Relaxed structures: I4/mmm ZrH2(101) on Fm-3m Cu(100)

7 cells of ZrH2(101) on 11 of Cu(100), with [10-1] along [01-3]; the film is strained by +2.8% and −2.0% in the plane and −0.5% along its normal. The learned potential PET-MAD placed the film on the substrate, for up to three pairs of terminations. DFT then relaxed up to 6 Å on each side of the interface, with the rest of the substrate held and the rest of the film rigid, and the same atoms of each slab alone.

The interface (77 Cu, 56 H and 28 Zr atoms), relaxed in r2SCAN+rVV10:
161
Lattice="2.5239 5.0479 0 -10.0957 7.5718 0 0 0 35.84" pbc="T T F"
Cu -2.524 2.523 6.883
Cu 0 2.523 6.883
Cu -5.048 5.047 6.883
Cu -2.524 5.047 6.883
Cu 0 5.047 6.883
Cu 2.524 5.047 6.883
Cu -7.572 7.571 6.883
Cu -5.048 7.571 6.883
Cu -2.524 7.57 6.883
Cu -7.572 10.095 6.883
Cu -5.048 10.095 6.883
Cu -1.263 1.261 8.601
Cu -3.787 3.785 8.601
Cu -1.263 3.784 8.601
Cu 1.261 3.784 8.601
Cu -6.31 6.308 8.601
Cu -3.787 6.308 8.601
Cu -1.263 6.308 8.601
Cu -8.834 8.832 8.601
Cu -6.31 8.832 8.601
Cu -3.787 8.832 8.601
Cu -6.31 11.356 8.601
Cu 0.001 0.001 10.379
Cu -2.523 2.525 10.379
Cu 0.001 2.525 10.379
Cu -5.047 5.049 10.379
Cu -2.523 5.049 10.379
Cu 0.001 5.049 10.379
Cu -7.571 7.573 10.379
Cu -5.047 7.573 10.379
Cu -2.523 7.573 10.379
Cu -7.571 10.097 10.379
Cu -5.047 10.097 10.379
Cu -1.262 1.262 12.133
Cu -3.786 3.786 12.133
Cu -1.262 3.786 12.133
Cu 1.262 3.786 12.133
Cu -6.31 6.31 12.133
Cu -3.786 6.31 12.133
Cu -1.262 6.31 12.133
Cu -8.834 8.834 12.133
Cu -6.31 8.834 12.133
Cu -3.786 8.834 12.133
Cu -6.31 11.358 12.133
Cu -2.491 2.504 13.862
Cu 0.027 2.487 13.93
Cu -2.515 5.042 13.87
Cu 0.042 5.003 13.889
Cu -5.081 5.054 13.858
Cu -5.082 7.614 13.884
Cu -2.542 7.567 13.876
Cu -5.074 10.146 13.919
Cu -7.587 7.6 13.955
Cu -7.574 10.101 13.954
Cu -7.562 12.605 13.956
Cu -3.789 3.773 15.54
Cu -1.255 3.748 15.638
Cu -3.862 6.309 15.562
Cu -1.202 6.281 15.553
Cu -3.811 8.877 15.638
Cu -1.289 1.238 15.715
Cu -6.281 6.339 15.696
Cu -6.277 8.89 15.739
Cu 1.248 3.749 15.763
Cu -8.835 8.832 15.801
Cu -6.304 11.392 15.795
Cu -2.55 5.102 17.193
Cu -2.529 7.494 17.159
Cu -2.661 2.611 17.45
Cu -4.957 4.912 17.444
Cu -0.138 2.489 17.52
Cu -0.102 5.027 17.494
Cu 2.434 5.055 17.536
Cu -7.412 7.617 17.505
Cu -4.947 7.569 17.508
Cu -4.92 10.165 17.513
Cu -7.538 10.117 17.589
H -0.904 3.015 19.171
H -4.324 4.549 19.153
H 1.928 4.907 19.231
H -7.556 5.855 19.202
H -4.657 7.697 19.22
H -7.881 9.233 19.191
H -1.337 6.292 19.365
Zr -2.212 4.541 19.747
Zr 0.664 6.406 19.828
Zr -2.601 7.831 19.77
Zr 1.023 3.221 19.874
Zr -5.597 6.017 19.862
Zr -8.749 7.458 19.853
Zr -5.942 9.203 19.858
H -3.167 2.864 20.536
H -3.53 6.077 20.496
H -3.927 9.298 20.539
H 0.126 1.441 20.569
H -0.283 4.678 20.562
H -6.816 7.505 20.587
H -7.11 10.78 20.589
H 0.85 3.052 21.947
H -2.394 4.498 21.89
H -5.646 5.913 21.934
H 0.482 6.306 21.921
H -8.888 7.371 21.946
H -2.753 7.721 21.896
H -6.009 9.165 21.941
Zr -0.055 1.323 22.644
Zr -3.297 2.782 22.623
Zr -0.419 4.576 22.632
Zr -3.651 6.007 22.618
Zr -4.017 9.234 22.633
Zr -6.907 7.441 22.654
Zr -7.263 10.697 22.658
H -1.337 2.825 23.306
H -4.582 4.263 23.305
H 1.545 4.624 23.314
H -1.695 6.073 23.299
H -4.938 7.492 23.31
H -8.185 8.945 23.313
H -5.294 10.737 23.312
H -0.287 1.14 24.691
H -0.648 4.385 24.691
H -3.893 5.827 24.691
H -7.138 7.27 24.691
H -1.009 7.63 24.691
H -4.254 9.072 24.691
H -7.499 10.515 24.691
Zr -1.55 2.643 25.365
Zr -4.795 4.085 25.365
Zr 1.335 4.446 25.365
Zr -1.91 5.888 25.365
Zr -5.155 7.33 25.365
Zr -8.4 8.773 25.365
Zr -5.516 10.575 25.365
H 0.407 2.696 26.105
H -2.838 4.138 26.105
H -6.083 5.58 26.105
H 0.046 5.941 26.105
H -9.328 7.023 26.105
H -3.199 7.383 26.105
H -6.444 8.826 26.105
H -1.8 2.466 27.49
H -5.046 3.908 27.49
H 1.084 4.269 27.49
H -2.161 5.711 27.49
H -5.406 7.154 27.49
H -8.651 8.596 27.49
H -5.767 10.399 27.49
Zr 0.161 2.523 28.122
Zr -3.084 3.965 28.122
Zr -6.329 5.407 28.122
Zr -0.2 5.768 28.122
Zr -3.445 7.21 28.122
Zr -6.69 8.652 28.122
Zr -7.05 11.897 28.122
H -0.706 0.814 28.969
H -1.066 4.059 28.969
H -4.311 5.501 28.969
H -7.556 6.943 28.969
H -1.427 7.304 28.969
H -4.672 8.746 28.969
H -7.917 10.188 28.969

The strained slab of I4/mmm ZrH2(101) alone (56 H and 28 Zr atoms), relaxed in r2SCAN+rVV10:
84
Lattice="2.5239 5.0479 0 -10.0957 7.5718 0 0 0 23.04" pbc="T T F"
H -0.866 3.216 6.567
H -4.112 4.658 6.567
H 2.018 5.019 6.567
H -7.357 6.1 6.567
H -1.227 6.461 6.568
H -4.472 7.903 6.567
H -7.717 9.345 6.567
Zr -1.745 1.513 7.421
Zr 1.14 3.316 7.421
Zr -2.105 4.758 7.421
Zr -5.35 6.201 7.421
Zr -8.595 7.643 7.421
Zr -2.466 8.004 7.421
Zr -5.711 9.446 7.421
H 0.224 1.567 8.035
H -3.021 3.01 8.035
H -0.137 4.812 8.035
H -3.382 6.255 8.035
H -6.627 7.697 8.035
H -3.743 9.5 8.035
H -6.988 10.942 8.035
H 0.945 3.148 9.425
H -2.3 4.59 9.426
H -5.545 6.032 9.425
H 0.584 6.393 9.425
H -8.79 7.475 9.425
H -2.661 7.835 9.425
H -5.906 9.277 9.425
Zr 0.018 1.394 10.156
Zr -3.228 2.836 10.156
Zr -0.343 4.639 10.156
Zr -3.588 6.081 10.156
Zr -6.833 7.524 10.156
Zr -3.949 9.326 10.156
Zr -7.194 10.769 10.156
H -1.261 2.897 10.828
H -4.506 4.339 10.828
H 1.623 4.7 10.828
H -1.622 6.142 10.828
H -4.867 7.584 10.828
H -8.112 9.026 10.828
H -5.227 10.829 10.828
H -0.236 1.215 12.202
H -3.481 2.657 12.202
H -0.596 4.46 12.202
H -3.841 5.902 12.202
H -7.086 7.344 12.202
H -4.202 9.147 12.202
H -7.447 10.589 12.202
Zr -1.498 2.718 12.877
Zr -4.743 4.16 12.877
Zr 1.386 4.521 12.877
Zr -1.859 5.963 12.877
Zr -5.104 7.405 12.877
Zr -8.349 8.847 12.877
Zr -5.464 10.65 12.877
H 0.459 2.771 13.616
H -2.786 4.213 13.616
H -6.032 5.655 13.616
H 0.098 6.016 13.616
H -9.277 7.098 13.616
H -3.147 7.458 13.616
H -6.392 8.9 13.616
H -1.749 2.541 15.002
H -4.994 3.983 15.002
H 1.136 4.344 15.002
H -2.109 5.786 15.002
H -5.354 7.228 15.002
H -8.6 8.671 15.002
H -5.715 10.473 15.002
Zr 0.213 2.597 15.633
Zr -3.032 4.04 15.633
Zr -6.277 5.482 15.633
Zr -0.148 5.842 15.633
Zr -3.393 7.285 15.633
Zr -6.638 8.727 15.633
Zr -6.999 11.972 15.633
H -0.654 0.888 16.48
H -1.014 4.133 16.48
H -4.26 5.576 16.48
H -7.505 7.018 16.48
H -1.375 7.378 16.48
H -4.62 8.821 16.48
H -7.865 10.263 16.48
